Relaxed surfaces of HS3Cd3Cl (C2/c)

Miller indices refer to the conventional cell with roughly a = 5.9 Å, b = 5.9 Å, c = 45.1 Å, beta = 96.4°. A slab's termination, or an adsorbate's site, needn't be the most stable one. Unless it was free, the lattice is the bulk crystal's, which may come from another functional.

A (001) slab (12 Cd, 4 Cl, 4 H and 12 S atoms), relaxed in r2SCAN:
32
Lattice="4.1419 0 0 0.0006 4.1419 0 0 0 57.607" pbc="T T F"
Cl 3.536 1.035 7.17
Cd 1.465 1.035 8.585
S 1.464 3.106 10.043
Cd 3.534 3.106 11.516
S 3.546 1.035 12.993
Cd 1.486 1.035 14.467
S 1.288 3.106 15.949
H 2.546 3.106 16.426
H 1.594 1.034 18.381
S 2.853 1.034 18.858
Cd 2.655 3.105 20.341
S 0.595 3.105 21.815
Cd 0.607 1.034 23.291
S 2.677 1.034 24.765
Cd 2.676 3.106 26.222
Cl 0.605 3.105 27.63
Cl 2.676 1.034 29.976
Cd 2.676 3.105 31.385
S 0.605 3.104 32.842
Cd 0.605 1.032 34.316
S 2.676 1.044 35.792
Cd 2.676 3.126 37.266
S 0.605 2.928 38.749
H 0.605 0.045 39.226
H 2.675 3.235 41.181
S 2.675 0.352 41.658
Cd 0.604 0.153 43.14
S 0.604 2.235 44.614
Cd 2.675 2.247 46.091
S 2.675 0.175 47.564
Cd 0.604 0.174 49.022
Cl 0.604 2.245 50.437

A (001) slab (12 Cd, 4 Cl, 4 H and 12 S atoms), relaxed in r2SCAN:
32
Lattice="4.1419 0 0 0.0006 4.1419 0 0 0 58.0057" pbc="T T F"
H 2.514 1.904 7.158
S 3.759 1.903 7.666
Cd 3.538 3.974 9.149
S 1.479 3.974 10.623
Cd 1.493 1.903 12.099
S 3.563 1.904 13.573
Cd 3.56 3.975 15.03
Cl 1.49 3.972 16.438
Cl 3.554 1.901 18.782
Cd 3.547 3.972 20.19
S 1.477 3.97 21.648
Cd 1.475 1.898 23.121
S 3.546 1.91 24.597
Cd 3.544 3.992 26.071
S 1.473 3.793 27.553
H 1.473 0.91 28.031
H 3.534 4.096 29.975
S 3.533 1.213 30.453
Cd 1.462 1.014 31.935
S 1.461 3.096 33.409
Cd 3.531 3.107 34.885
S 3.53 1.035 36.358
Cd 1.459 1.034 37.816
Cl 1.453 3.105 39.223
Cl 3.517 1.034 41.567
Cd 1.446 1.031 42.975
S 1.444 3.102 44.433
Cd 3.514 3.103 45.906
S 3.527 1.032 47.383
Cd 1.469 1.031 48.857
S 1.248 3.102 50.339
H 2.493 3.102 50.848

A (001) slab (24 Cd, 8 Cl, 8 H and 24 S atoms), relaxed in r2SCAN with the first 32 atoms held:
64
Lattice="4.1419 0 0 0.0006 4.1419 0 0 0 103.1837" pbc="T T F"
Cl 2.682 1.029 29.978
Cd 2.68 3.1 31.385
S 0.61 3.099 32.841
Cd 0.609 1.027 34.313
S 2.68 1.04 35.788
Cd 2.679 3.122 37.261
S 0.608 2.928 38.741
H 0.607 0.042 39.222
H 2.671 3.236 41.173
S 2.67 0.35 41.654
Cd 0.599 0.156 43.135
S 0.598 2.238 44.607
Cd 2.669 2.251 46.082
S 2.669 0.179 47.554
Cd 0.598 0.178 49.01
Cl 0.596 2.249 50.417
Cl 2.668 0.179 52.767
Cd 0.597 0.177 54.173
S 0.597 2.248 55.629
Cd 2.666 2.248 57.101
S 2.679 0.177 58.576
Cd 0.619 0.176 60.049
S 0.425 2.247 61.53
H 1.681 2.246 62.011
H 0.733 0.167 63.961
S 1.989 0.167 64.442
Cd 1.796 2.238 65.923
S 3.877 2.237 67.396
Cd 3.89 0.166 68.871
S 1.818 0.166 70.343
Cd 1.817 2.237 71.799
Cl 3.888 2.235 73.205
Cl 3.536 1.035 7.17
Cd 1.465 1.035 8.585
S 1.464 3.106 10.043
Cd 3.534 3.106 11.516
S 3.546 1.035 12.993
Cd 1.486 1.035 14.467
S 1.288 3.106 15.949
H 2.546 3.106 16.426
H 1.594 1.034 18.381
S 2.853 1.034 18.858
Cd 2.655 3.105 20.341
S 0.595 3.105 21.815
Cd 0.607 1.034 23.291
S 2.677 1.034 24.765
Cd 2.676 3.106 26.222
Cl 0.605 3.105 27.63
Cl 1.812 0.17 75.553
Cd 1.812 2.241 76.961
S 3.883 2.24 78.419
Cd 3.883 0.168 79.893
S 1.812 0.18 81.369
Cd 1.812 2.262 82.843
S 3.883 2.064 84.326
H 3.883 3.323 84.803
H 1.811 2.371 86.757
S 1.811 3.63 87.234
Cd 3.882 3.431 88.717
S 3.882 1.371 90.191
Cd 1.811 1.383 91.667
S 1.811 3.453 93.141
Cd 3.882 3.452 94.598
Cl 3.882 1.381 96.014

A (001) slab (24 Cd, 8 Cl, 8 H and 24 S atoms), relaxed in r2SCAN with the first 34 atoms held:
64
Lattice="4.1419 0 0 0.0006 4.1419 0 0 0 103.5824" pbc="T T F"
H 1.472 0.906 28.027
H 3.535 4.1 29.978
S 3.534 1.214 30.459
Cd 1.463 1.02 31.94
S 1.463 3.102 33.413
Cd 3.533 3.115 34.887
S 3.533 1.043 36.359
Cd 1.462 1.042 37.815
Cl 1.46 3.113 39.222
Cl 3.532 1.043 41.572
Cd 1.462 1.041 42.979
S 1.461 3.112 44.435
Cd 3.531 3.112 45.907
S 3.543 1.041 47.381
Cd 1.483 1.04 48.854
S 1.289 3.111 50.335
H 2.545 3.11 50.816
H 1.597 1.031 52.767
S 2.853 1.031 53.247
Cd 2.66 3.102 54.728
S 0.6 3.101 56.201
Cd 0.612 1.03 57.676
S 2.682 1.03 59.148
Cd 2.681 3.101 60.604
Cl 0.61 3.099 62.011
Cl 2.682 1.029 64.36
Cd 2.68 3.1 65.767
S 0.61 3.099 67.223
Cd 0.609 1.027 68.695
S 2.68 1.04 70.17
Cd 2.679 3.122 71.643
S 0.608 2.928 73.123
H 0.607 0.042 73.604
H 2.671 3.236 75.555
H 2.502 1.905 7.094
S 3.748 1.905 7.601
Cd 3.528 3.976 9.084
S 1.469 3.976 10.558
Cd 1.484 1.905 12.035
S 3.553 1.905 13.51
Cd 3.552 3.976 14.969
Cl 1.481 3.975 16.378
Cl 3.544 1.906 18.758
Cd 3.545 3.977 20.168
S 1.474 3.975 21.627
Cd 1.473 1.903 23.102
S 3.544 1.916 24.58
Cd 3.543 3.999 26.055
S 1.472 3.793 27.539
S 2.671 0.348 76.044
Cd 0.6 0.143 77.527
S 0.599 2.226 79.003
Cd 2.67 2.239 80.48
S 2.669 0.167 81.955
Cd 0.598 0.165 83.414
Cl 0.598 2.236 84.824
Cl 2.662 0.167 87.204
Cd 0.591 0.165 88.614
S 0.589 2.237 90.073
Cd 2.659 2.237 91.547
S 2.673 0.166 93.024
Cd 0.615 0.166 94.499
S 0.394 2.237 95.981
H 1.64 2.237 96.489
